Relaxed structures: P4/mmm FePt(001) on P4/nmm Bi2OS2(001)

2 cells of FePt(001) on 1 of Bi2OS2(001), with [1-10] along [100]; the film is strained by +2.4% and +2.4% in the plane and −2.7% along its normal. The learned potential PET-MAD placed the film on the substrate, for up to three pairs of terminations. DFT then relaxed up to 6 Å on each side of the interface, with the rest of the substrate held and the rest of the film rigid, and the same atoms of each slab alone.

The interface (8 Bi, 8 Fe, 4 O, 8 Pt and 8 S atoms), relaxed in r2SCAN+rVV10:
36
Lattice="3.9508 0 0 0 3.9508 0 0 0 53.76" pbc="T T F"
S 0.004 1.98 7.375
Bi 1.967 0.002 7.719
S 1.976 0.002 10.204
Bi 0 1.975 11.539
O 0 0 12.794
O 1.975 1.975 12.794
Bi 1.975 0 14.049
S 0 1.975 15.4
Bi 0 1.975 17.904
S 1.975 0 18.265
S 0 1.975 21.242
Bi 1.975 0 21.604
S 1.975 0 24.107
Bi 0 1.975 25.459
O 0 0 26.714
O 1.975 1.975 26.714
Bi 1.975 0 27.969
S 0.014 1.98 29.488
Bi 3.742 0.007 31.388
S 2.965 1.981 33.447
Fe 2.832 0.006 34.89
Fe 0.941 1.985 34.853
Pt 0.876 0.011 36.642
Pt 2.858 1.986 36.702
Fe 2.838 0.011 38.482
Fe 0.877 1.983 38.48
Pt 0.865 0.009 40.277
Pt 2.84 1.985 40.277
Fe 2.84 0.009 42.082
Fe 0.865 1.985 42.082
Pt 0.865 0.009 43.887
Pt 2.84 1.985 43.887
Fe 2.84 0.009 45.692
Fe 0.865 1.985 45.692
Pt 0.865 0.009 47.497
Pt 2.84 1.985 47.497

The strained slab of P4/mmm FePt(001) alone (8 Fe and 8 Pt atoms), relaxed in r2SCAN+rVV10:
16
Lattice="3.9508 0 0 0 3.9508 0 0 0 25.92" pbc="T T F"
Fe 1.251 0.03 6.657
Fe 3.226 2.006 6.657
Pt 3.226 0.03 8.428
Pt 1.251 2.006 8.428
Fe 1.251 0.03 10.243
Fe 3.226 2.006 10.243
Pt 3.226 0.03 12.058
Pt 1.251 2.006 12.058
Fe 1.251 0.03 13.862
Fe 3.226 2.006 13.862
Pt 3.226 0.03 15.667
Pt 1.251 2.006 15.667
Fe 1.251 0.03 17.472
Fe 3.226 2.006 17.472
Pt 3.226 0.03 19.277
Pt 1.251 2.006 19.277
